Relaxed crystal structures

Bi2TeSe2 (R3m), relaxed in r2SCAN+rVV10:
{"group": "R3m", "cell": {"a": 4.223, "c": 30.063}, "sites": [["Se", "3a", 0, 0, 0], ["Bi", "3a", 0, 0, 0.3972], ["Bi", "3a", 0, 0, 0.6045], ["Te", "3a", 0, 0, 0.7899], ["Se", "3a", 0, 0, 0.2206]]}

Ho2TeSe2 (Immm), relaxed in r2SCAN+rVV10:
{"group": "Immm", "cell": {"a": 4.185, "b": 5.59, "c": 13.188}, "sites": [["Ho", "4i", 0, 0, 0.1663], ["Te", "2b", 0, 0.5, 0.5], ["Se", "4j", 0.5, 0, 0.3104]]}

Ho2TeSe2 (Fddd), relaxed in r2SCAN+rVV10:
{"group": "Fddd", "origin": 2, "cell": {"a": 12.044, "b": 8.155, "c": 24.424}, "sites": [["Ho", "16g", 0.125, 0.125, 0.038], ["Ho", "16g", 0.125, 0.125, 0.3783], ["Te", "16f", 0.125, 0.3931, 0.125], ["Se", "32h", 0.1112, 0.3826, 0.4554]]}

Mg4TeSe3 (R-3m), relaxed in r2SCANh:
{"group": "R-3m", "cell": {"a": 3.95, "c": 38.71}, "sites": [["Te", "3a", 0, 0, 0], ["Se", "3b", 0, 0, 0.5], ["Se", "6c", 0, 0, 0.2472], ["Mg", "6c", 0, 0, 0.1264], ["Mg", "6c", 0, 0, 0.3793]]}

Mg32Se31 (Pm-3m), no spin, relaxed in r2SCAN+rVV10:
{"group": "Pm-3m", "cell": {"a": 10.883}, "sites": [["Se", "3d", 0.5, 0, 0], ["Se", "3c", 0, 0.5, 0.5], ["Se", "1b", 0.5, 0.5, 0.5], ["Se", "12i", 0, 0.2485, 0.2485], ["Se", "12j", 0.5, 0.2499, 0.2499], ["Mg", "6e", 0.2403, 0, 0], ["Mg", "6f", 0.2497, 0.5, 0.5], ["Mg", "12h", 0.2479, 0.5, 0], ["Mg", "8g", 0.25, 0.25, 0.25]]}
